Crystal record: Cd7In3O2 (Cmmm)

Cd7In3O2 was modelled from Ca7In3O2 (Cmmm; itself a constructed crystal) by replacing Ca by Cd.

VASP relaxed the cell in r2SCAN, with PBE PAW potentials (O, Cd, In_d), a 520 eV cutoff, Gaussian smearing of 0.1 eV. A copy was also relaxed with PBEsol (VASP) and the machine-learned potential MACE-MPA-0.

Computing times, on virtual CPUs of a shared Intel Xeon server
Method | k-points | One run
r2SCAN (VASP) | 7×7×7 | 3.9 min on 16 CPUs
PBEsol (VASP) | 7×7×7 | 3.6 min on 8 CPUs
mBEEF (VASP) | 7×7×7 | 6.9 min on 8 CPUs
MACE-MPA-0 | n/a | under 1 s on 1 CPU
One run is the wall time to compute the 12-atom cell from scratch, at fixed geometry with those k-points, plus any analysis of its bands, orbitals and charges, which differs between methods.

The cell's proportions changed by 70% as it relaxed. A machine-learned potential finds that this structure, once disturbed, distorts and gains at least 56 meV per atom. The density of states is a broadened average over interpolated bands, and can be 20% or more from the value at the Fermi level itself.

Property | r2SCAN | PBEsol | MACE-MPA-0
Formation energy (eV/atom) | −0.225 | −0.177 | −0.236
Volume per atom (Å³) | 21.72 | 21.06 | 22.55
Density of states within 0.4 eV of E_F (states/eV per atom) | 0.27 | 0.29 | n/a

It has no band gap in r2SCAN.

At 0 K, MACE-MPA-0 finds it unstable, with imaginary vibration at the zone centre (down to 161i cm⁻¹).

data_Cd7In3O2
_symmetry_space_group_name_H-M 'Cmmm'
_symmetry_Int_Tables_number 65
_cell_length_a 5.032
_cell_length_b 29.663
_cell_length_c 3.492
_cell_angle_alpha 90
_cell_angle_beta 90
_cell_angle_gamma 90
loop_
_atom_site_label
_atom_site_fract_x
_atom_site_fract_y
_atom_site_fract_z
O1 0 0.126 0
Cd1 0 0 0
Cd2 0 0.1993 0
Cd3 0 0.3825 0
Cd4 0 0.0798 0.5
In1 0 0.5 0.5
In2 0 0.2875 0.5